Relaxed structures from a DFT study of an S vacancy near the interface of amorphous HfO2 on monolayer WS2

They can include metastable forms and reference structures, such as a clean host or a free molecule. Learned potentials proposed many of the starting structures, and made any amorphous part.

A reaction's end (H10Hf46O96S31W16), relaxed in HSE06+D3(BJ):
199
Lattice="12.6808 0 0 0 10.9819 0 0 0 19.6542" pbc="T T T"
S 4.459 1.428 1.373
S 1.311 1.401 1.47
S 7.63 1.403 1.451
S 10.828 1.423 1.526
S 2.9 4.17 1.479
S 6.029 4.17 1.452
S 9.243 4.157 1.499
S 12.408 4.161 1.498
S 1.314 6.916 1.495
S 4.454 6.93 1.508
S 7.634 6.92 1.486
S 10.822 6.902 1.489
S 2.885 9.69 1.456
S 6.065 9.686 1.476
S 9.236 9.676 1.514
S 12.415 9.668 1.486
W 2.948 0.548 2.974
W 9.21 0.516 3.045
W 5.988 0.552 2.964
W 1.332 3.233 3.033
W 4.473 3.185 2.965
W 7.613 3.24 3.001
W 6.045 5.997 3.03
W 9.216 5.998 3.033
W 12.416 5.996 3.044
W 10.835 8.738 3.03
W 1.322 8.755 3.033
W 4.473 8.783 3.023
W 7.626 8.753 3.036
W 12.422 0.497 3.058
W 10.824 3.255 3.063
W 2.898 5.993 3.05
S 6.017 4.112 4.543
S 1.386 1.412 4.567
S 7.551 1.431 4.554
S 10.801 1.414 4.606
S 2.944 4.099 4.571
S 9.195 4.161 4.579
S 12.431 4.167 4.593
S 1.325 6.918 4.597
S 4.48 6.938 4.585
S 7.624 6.916 4.583
S 10.807 6.904 4.573
S 9.227 9.64 4.558
S 12.424 9.639 4.582
S 2.929 9.734 4.563
S 6.018 9.74 4.566
H 4.81 1.571 5.567
H 4.811 1.754 6.289
H 9.013 10.111 6.692
H 11.266 7.423 6.957
H 8.995 3.4 7.166
O 2.462 2.017 7.258
O 11.865 10.647 7.28
O 12.039 2.564 7.354
O 12.129 7.507 7.371
O 9.122 10.783 7.369
H 6.289 5.424 7.464
Hf 10.703 1.189 7.564
O 1.585 4.755 7.639
O 6.718 6.285 7.579
O 3.624 6.609 7.669
O 5.313 3.87 7.83
O 8.933 2.808 7.928
O 4.285 9.794 7.854
O 1.882 9.766 7.979
Hf 3.581 4.722 8.317
Hf 3.061 0.509 8.358
O 5.134 1.089 8.353
Hf 1.022 2.85 8.358
O 10.989 5.001 8.359
Hf 12.628 9.278 8.422
O 7.54 8.978 8.511
Hf 0.087 5.816 8.587
Hf 6.572 2.589 8.707
Hf 3.23 8.217 8.652
Hf 5.949 10.208 8.889
O 1.272 7.512 9.081
O 7.477 0.668 9.281
O 1.036 1.112 9.329
Hf 7.188 7.047 9.283
O 10.684 8.831 9.425
Hf 9.081 10.05 9.427
O 10.444 0.712 9.46
O 9.085 6.418 9.46
O 2.945 3.202 9.616
O 7.474 4.365 9.597
Hf 9.601 4.396 9.629
O 5.281 8.078 9.597
O 0.54 4.252 9.904
O 3.705 5.525 10.203
O 3.147 0.161 10.361
O 0.425 9.699 10.376
O 12.187 6.538 10.473
O 5.941 2.533 10.571
O 11.091 3.182 10.612
O 3.043 8.273 10.774
O 5.778 10.552 10.823
O 8.438 8.527 10.876
Hf 10.205 7.34 10.959
O 8.54 2.629 11.061
O 6.479 6.207 11.102
Hf 1.159 0.513 11.219
Hf 0.868 7.94 11.198
Hf 10.293 1.555 11.349
Hf 4.606 6.968 11.318
O 8.864 10.912 11.339
O 10.252 5.333 11.397
Hf 7.093 1.055 11.465
Hf 2.958 3.972 11.49
Hf 6.846 4.15 11.594
Hf 12.191 4.661 11.656
Hf 4.028 10.183 11.9
O 1.512 5.385 11.992
O 1.797 2.284 12.127
O 11.629 8.25 12.148
O 12.033 0.756 12.225
O 4.893 4.225 12.328
O 5.209 8.584 12.519
O 2.06 10.219 12.514
Hf 8.265 9.286 12.789
O 9.277 7.388 13.017
O 4.548 0.626 13.08
O 6.864 2.423 13.082
O 8.198 4.672 13.07
O 1.517 7.862 13.051
O 3.764 6.523 13.159
O 7.136 10.862 13.212
O 9.81 1.687 13.33
O 12.312 3.574 13.392
O 9.955 9.82 13.552
O 2.795 4.009 13.715
O 12.197 6.144 13.681
Hf 1.794 6.056 14.007
Hf 11.059 7.937 14.078
Hf 11.184 0.352 14.164
Hf 1.331 2.586 14.167
O 6.035 5.946 14.222
Hf 8.55 3.015 14.314
Hf 8.067 6.283 14.43
Hf 5.024 7.726 14.359
O 7.189 8.307 14.417
Hf 1.61 9.431 14.407
Hf 5.912 0.892 14.476
Hf 4.651 4.462 14.473
O 12.258 9.578 14.56
O 1.711 0.525 14.694
O 3.566 9.087 14.858
O 4.802 2.499 15.17
Hf 11.579 4.777 15.199
O 10.014 6.178 15.162
O 0.954 4.548 15.346
O 12.451 1.751 15.371
O 1.364 7.52 15.397
O 10.201 3.271 15.483
O 7.832 4.533 15.544
O 3.454 5.831 15.492
O 7.539 1.788 15.569
O 5.716 10.296 15.69
O 10.197 0.532 15.84
O 9.967 8.702 15.908
O 2.275 2.577 16.132
O 5.248 7.799 16.386
O 12.003 6.514 16.465
O 7.859 6.94 16.509
O 5.301 4.508 16.625
Hf 7.073 8.899 16.602
Hf 1.296 0.709 16.737
O 1.658 9.657 16.664
Hf 3.9 9.495 16.867
Hf 11.238 2.078 17.06
Hf 4.245 2.441 17.126
Hf 10.196 7.109 17.141
O 11.847 4.065 17.182
O 8.09 10.509 17.194
O 3.35 0.52 17.325
Hf 1.24 3.97 17.313
Hf 0.847 7.709 17.27
O 12.083 0.12 17.438
Hf 7.215 5.069 17.357
Hf 10.277 10.174 17.379
Hf 7.763 1.548 17.534
Hf 3.817 5.975 17.466
O 3.074 7.9 17.826
O 5.817 1.556 17.939
O 1.655 5.904 17.875
O 0.566 2.201 18.033
O 11.642 8.449 17.959
O 3.266 3.984 18.064
O 9.757 1.269 18.215
O 7.828 3.432 18.168
O 9.182 5.653 18.25
O 5.653 9.447 18.157
O 9.015 8.51 18.298
O 5.68 6.088 18.539
H 5.836 10.328 18.506
H 9.553 4.867 18.656
H 5.842 6.879 19.057
H 8.912 8.367 19.239

A reaction's end (H10Hf46O96S31W16), relaxed in HSE06+D3(BJ):
199
Lattice="12.6808 0 0 0 10.9819 0 0 0 19.6542" pbc="T T T"
S 1.278 1.368 1.511
S 7.649 1.351 1.507
S 10.821 1.36 1.543
S 6.051 4.115 1.526
S 9.266 4.106 1.521
S 12.441 4.084 1.541
S 1.338 6.809 1.538
S 10.837 6.831 1.513
S 7.634 6.866 1.536
S 2.91 9.547 1.511
S 12.421 9.584 1.504
S 4.455 1.347 1.562
S 2.934 4.072 1.579
S 4.47 6.859 1.587
S 6.052 9.636 1.574
S 9.226 9.606 1.552
W 2.82 0.401 3.061
W 12.404 0.425 3.074
W 6.086 0.54 3.087
W 9.226 0.457 3.084
W 1.328 3.15 3.112
W 4.571 3.15 3.097
W 7.667 3.196 3.052
W 10.839 3.194 3.088
W 2.91 5.905 3.119
W 6.075 5.934 3.103
W 9.236 5.942 3.065
W 12.424 5.919 3.08
W 1.319 8.651 3.065
W 4.469 8.7 3.119
W 7.631 8.692 3.093
W 10.84 8.666 3.052
H 5.233 1.768 4.174
H 3.685 0.945 4.402
S 1.284 1.317 4.637
S 7.661 1.404 4.644
S 10.814 1.353 4.628
S 6.114 4.092 4.643
S 9.242 4.116 4.619
S 12.424 4.104 4.641
S 1.318 6.832 4.644
S 10.819 6.842 4.604
S 7.661 6.861 4.636
S 2.865 9.585 4.64
S 9.25 9.574 4.594
S 12.417 9.562 4.6
S 6.047 9.677 4.644
S 2.961 4.03 4.651
S 4.494 6.85 4.66
H 9.037 10.11 6.697
H 11.25 7.434 6.977
O 2.471 2.033 7.234
H 9.002 3.41 7.159
O 11.868 10.658 7.277
O 12.04 2.575 7.351
O 12.12 7.52 7.374
O 9.127 10.791 7.368
H 6.282 5.435 7.47
Hf 10.706 1.198 7.566
O 1.582 4.77 7.63
O 6.71 6.299 7.575
O 3.617 6.627 7.662
O 5.313 3.894 7.816
O 4.286 9.802 7.84
O 8.931 2.819 7.922
O 1.885 9.783 7.974
Hf 3.073 0.524 8.331
O 5.154 1.1 8.263
Hf 1.03 2.862 8.345
Hf 3.58 4.739 8.305
O 10.987 5.012 8.352
Hf 12.631 9.291 8.419
O 7.543 8.986 8.504
Hf 0.085 5.827 8.582
Hf 3.23 8.233 8.649
Hf 6.569 2.601 8.68
Hf 5.957 10.223 8.861
O 1.27 7.526 9.075
O 7.478 0.683 9.269
O 1.038 1.126 9.314
Hf 7.185 7.057 9.279
O 10.684 8.844 9.424
Hf 9.082 10.06 9.425
O 10.447 0.72 9.461
O 9.086 6.433 9.454
O 2.948 3.216 9.601
O 7.471 4.384 9.585
Hf 9.597 4.41 9.623
O 5.279 8.088 9.589
O 0.542 4.261 9.897
O 3.702 5.542 10.193
O 3.153 0.182 10.337
O 0.427 9.713 10.371
O 5.936 2.543 10.545
O 12.184 6.549 10.467
O 11.088 3.197 10.604
O 3.042 8.289 10.77
O 5.774 10.57 10.794
O 8.436 8.541 10.873
Hf 10.203 7.352 10.956
O 8.536 2.645 11.051
O 6.476 6.22 11.098
Hf 1.16 0.53 11.206
Hf 0.865 7.95 11.194
Hf 10.29 1.571 11.344
Hf 4.604 6.981 11.313
O 8.86 10.928 11.333
Hf 7.087 1.068 11.449
O 10.249 5.346 11.392
Hf 2.953 3.989 11.478
Hf 6.841 4.16 11.581
Hf 12.189 4.674 11.647
Hf 4.028 10.199 11.877
O 1.51 5.406 11.983
O 1.794 2.302 12.116
O 11.629 8.263 12.143
O 12.033 0.773 12.215
O 4.888 4.241 12.316
O 5.208 8.602 12.508
O 2.065 10.242 12.502
Hf 8.265 9.303 12.785
O 9.276 7.404 13.013
O 1.518 7.881 13.044
O 4.548 0.641 13.06
O 6.859 2.436 13.067
O 8.187 4.688 13.063
O 3.765 6.54 13.158
O 7.128 10.875 13.198
O 9.808 1.704 13.323
O 12.31 3.591 13.384
O 9.956 9.836 13.544
O 2.791 4.028 13.704
O 12.196 6.161 13.674
Hf 1.791 6.074 14.001
Hf 11.058 7.952 14.075
Hf 11.185 0.37 14.155
Hf 1.329 2.604 14.159
O 6.03 5.966 14.221
Hf 8.543 3.032 14.306
Hf 8.063 6.299 14.425
Hf 5.026 7.75 14.352
O 7.187 8.324 14.412
Hf 1.612 9.452 14.398
Hf 5.905 0.908 14.463
Hf 4.646 4.482 14.466
O 12.259 9.595 14.553
O 1.71 0.544 14.686
O 3.566 9.106 14.856
O 4.799 2.517 15.162
Hf 11.576 4.794 15.191
O 10.009 6.193 15.157
O 0.95 4.564 15.338
O 12.448 1.769 15.363
O 1.363 7.54 15.388
O 10.196 3.288 15.473
O 7.827 4.549 15.541
O 3.445 5.841 15.492
O 7.531 1.804 15.559
O 5.714 10.316 15.688
O 10.194 0.548 15.83
O 9.963 8.718 15.901
O 2.272 2.597 16.125
O 5.247 7.818 16.381
O 11.998 6.536 16.452
O 7.857 6.958 16.506
O 5.296 4.525 16.622
Hf 7.069 8.916 16.603
Hf 1.293 0.728 16.73
O 1.657 9.676 16.657
Hf 3.898 9.513 16.866
Hf 11.233 2.096 17.052
Hf 4.242 2.463 17.12
Hf 10.192 7.126 17.137
O 11.841 4.084 17.174
O 8.086 10.529 17.19
O 3.348 0.54 17.32
Hf 1.236 3.988 17.308
Hf 0.844 7.728 17.261
O 12.079 0.138 17.43
Hf 7.21 5.087 17.355
Hf 10.273 10.192 17.369
Hf 7.754 1.567 17.524
Hf 3.81 5.99 17.466
O 3.07 7.916 17.819
O 5.81 1.583 17.945
O 1.646 5.924 17.868
O 0.561 2.219 18.025
O 11.638 8.465 17.952
O 3.258 4.001 18.065
O 9.75 1.291 18.206
O 7.823 3.449 18.165
O 5.652 9.454 18.164
O 9.177 5.672 18.251
O 9.012 8.53 18.293
O 5.671 6.096 18.547
H 5.837 10.322 18.54
H 9.547 4.885 18.657
H 5.83 6.881 19.076
H 8.918 8.412 19.239
